Relaxed crystal structures

Lu2Se3 (Fddd), relaxed in r2SCAN+rVV10:
{"group": "Fddd", "origin": 2, "cell": {"a": 7.961, "b": 11.195, "c": 23.8}, "sites": [["Lu", "16g", 0.125, 0.125, 0.0413], ["Lu", "16g", 0.125, 0.125, 0.377], ["Se", "16e", 0.3709, 0.125, 0.125], ["Se", "32h", 0.1198, 0.3733, 0.2068]]}

LaLuTe3 (Fddd), relaxed in r2SCAN+rVV10:
{"group": "Fddd", "origin": 2, "cell": {"a": 8.634, "b": 12.265, "c": 27.219}, "sites": [["La", "16g", 0.125, 0.125, 0.0409], ["Lu", "16g", 0.125, 0.125, 0.3748], ["Te", "16e", 0.3823, 0.125, 0.125], ["Te", "32h", 0.125, 0.3848, 0.2024]]}

Lu2Te3 (Cmc21), relaxed in r2SCAN+rVV10:
{"group": "Cmc2_1", "cell": {"a": 12.703, "b": 7.372, "c": 13.956}, "sites": [["Lu", "4a", 0, 0.6641, 0.113], ["Lu", "8b", 0.334, 0.6666, 0.1242], ["Lu", "4a", 0, 0.6656, 0.3767], ["Te", "4a", 0, 0.0027, -0.0049], ["Te", "8b", 0.3293, -0.0049, -0.0059], ["Te", "4a", 0, 0.3375, 0.2473], ["Te", "8b", 0.3361, 0.33, 0.2448]]}

Lu2Te3 (R-3), relaxed in r2SCAN+rVV10:
{"group": "R-3", "cell": {"a": 7.375, "c": 21.115}, "sites": [["Lu", "3a", 0, 0, 0], ["Lu", "3b", 0, 0, 0.5], ["Lu", "6c", 0, 0, 0.3259], ["Te", "18f", 0.3406, -0.003, 0.2506]]}

LuYTe3 (R-3), relaxed in r2SCAN+rVV10:
{"group": "R-3", "cell": {"a": 7.473, "c": 21.156}, "sites": [["Lu", "3a", 0, 0, 0], ["Lu", "3b", 0, 0, 0.5], ["Y", "6c", 0, 0, 0.3233], ["Te", "18f", 0.3487, -0.001, 0.2499]]}

Lu2Te3 (R-3), relaxed in r2SCAN:
{"group": "R-3", "cell": {"a": 7.434, "c": 21.262}, "sites": [["Lu", "3a", 0, 0, 0], ["Lu", "3b", 0, 0, 0.5], ["Lu", "6c", 0, 0, 0.325], ["Te", "18f", 0.3414, -0.0053, 0.2517]]}
